Relaxed surfaces of NbMo2Si6 (C222)

Miller indices refer to the conventional cell with roughly a = 4.7 Å, b = 8.1 Å, c = 6.6 Å. A slab's termination, or an adsorbate's site, needn't be the most stable one. Unless it was free, the lattice is the bulk crystal's, which may come from another functional.

A (001) slab (4 Mo, 2 Nb and 12 Si atoms), relaxed in RPBE with the first 6 atoms held:
18
Lattice="4.7058 0 0 2.3274 4.09 0 0 0 25.7605" pbc="T T F"
Si 1.143 0.664 11.776
Nb 3.517 2.045 11.776
Si 5.891 3.426 11.776
Mo 2.353 0 13.986
Si 4.706 1.326 13.984
Si 2.327 2.764 13.984
Si 4.753 1.42 7.336
Si 2.28 2.67 7.336
Mo 2.353 0 7.527
Si 3.586 0.652 9.545
Si 3.447 3.438 9.545
Mo 1.164 2.045 9.631
Mo 1.164 2.045 16.117
Si 3.562 0.65 16.194
Si 3.471 3.44 16.194
Nb 3.517 2.045 18.341
Si 1.182 0.729 18.379
Si 5.851 3.361 18.379

A (001) slab with CO added as an adsorbate (1 C, 12 Mo, 6 Nb, 1 O and 36 Si atoms), relaxed in RPBE with the first 36 atoms held:
56
Lattice="7.0331 4.09 0 -0.0511 8.1799 0 0 0 25.7605" pbc="T T F"
Si 1.182 0.729 6.132
Si 1.145 3.361 6.132
Si 3.51 4.819 6.132
Si 3.473 7.451 6.132
Si 5.837 8.909 6.132
Si 5.8 11.541 6.132
Nb 3.517 2.045 6.169
Nb 1.138 6.135 6.169
Nb 5.844 6.135 6.169
Si 3.471 3.44 8.317
Si 1.184 4.74 8.317
Si 5.89 4.74 8.317
Si 1.092 7.53 8.317
Si 5.798 7.53 8.317
Si 3.511 8.829 8.317
Mo 1.164 2.045 8.394
Mo 3.491 6.135 8.394
Mo 5.818 10.225 8.394
Si 0 1.326 10.526
Si 2.327 2.764 10.526
Mo -0.026 4.09 10.525
Mo 4.68 4.09 10.525
Si 2.327 5.416 10.526
Si 4.655 6.854 10.526
Mo 2.302 8.18 10.525
Si 4.655 9.506 10.526
Si 6.982 10.944 10.526
Si 1.143 0.664 12.734
Nb 3.517 2.045 12.734
Si 1.185 3.426 12.734
Si 5.891 3.426 12.734
Si 3.47 4.754 12.734
Nb 1.138 6.135 12.734
Nb 5.844 6.135 12.734
Si 3.512 7.516 12.734
Si 5.797 8.844 12.734
Mo 1.152 2.062 14.893
Mo 3.491 6.135 14.87
Mo 5.83 10.208 14.893
Si 3.444 3.437 14.968
Si 1.207 4.743 14.96
Si 5.914 4.742 14.963
Si 1.068 7.527 14.963
Si 5.776 7.526 14.961
Si 3.539 8.832 14.967
Mo 4.684 4.089 16.984
Mo 2.298 8.18 16.984
Mo -0.026 4.09 17.065
Si 0.039 1.385 17.173
Si 2.304 2.66 17.176
Si 2.377 5.505 17.17
Si 4.603 6.764 17.171
Si 4.677 9.609 17.176
Si 6.942 10.886 17.172
C 7.005 8.182 19.097
O 7.002 8.183 20.261

A (001) slab with CO added as an adsorbate (1 C, 12 Mo, 6 Nb, 1 O and 36 Si atoms), relaxed in RPBE with the first 36 atoms held:
56
Lattice="7.0331 4.09 0 -0.0511 8.1799 0 0 0 25.7605" pbc="T T F"
Si 0.047 1.42 6.086
Si 2.28 2.67 6.086
Si 2.375 5.51 6.086
Si 4.607 6.76 6.086
Si 4.702 9.6 6.086
Si 6.935 10.85 6.086
Mo -0.026 4.09 6.277
Mo 4.68 4.09 6.277
Mo 2.302 8.18 6.277
Si 3.447 3.438 8.295
Si 1.207 4.742 8.295
Si 5.913 4.742 8.295
Si 1.069 7.528 8.295
Si 5.775 7.528 8.295
Si 3.535 8.832 8.295
Mo 1.164 2.045 8.381
Mo 3.491 6.135 8.381
Mo 5.818 10.225 8.381
Si 1.143 0.664 10.526
Nb 3.517 2.045 10.526
Si 1.185 3.426 10.526
Si 5.891 3.426 10.526
Si 3.47 4.754 10.526
Nb 1.138 6.135 10.526
Nb 5.844 6.135 10.526
Si 3.512 7.516 10.526
Si 5.797 8.844 10.526
Si 0 1.326 12.734
Si 2.327 2.764 12.734
Mo -0.026 4.09 12.736
Mo 4.68 4.09 12.736
Si 2.327 5.416 12.734
Si 4.655 6.854 12.734
Mo 2.302 8.18 12.736
Si 4.655 9.506 12.734
Si 6.982 10.944 12.734
Mo 1.175 2.043 14.873
Si 3.472 3.446 14.932
Si 1.183 4.738 14.949
Mo 3.491 6.135 14.864
Si 5.799 7.532 14.949
Si 3.51 8.824 14.932
Mo 5.806 10.227 14.873
Si 5.891 4.739 14.95
Si 1.092 7.531 14.951
Si 1.189 0.73 17.142
Nb 3.516 2.047 17.127
Si 1.157 3.356 17.134
Si 3.511 4.811 17.129
Nb 1.143 6.132 17.106
Nb 5.838 6.139 17.106
Si 3.47 7.461 17.13
Si 5.823 8.916 17.134
Si 5.793 11.541 17.141
C 3.512 2.059 19.272
O 3.513 2.073 20.433
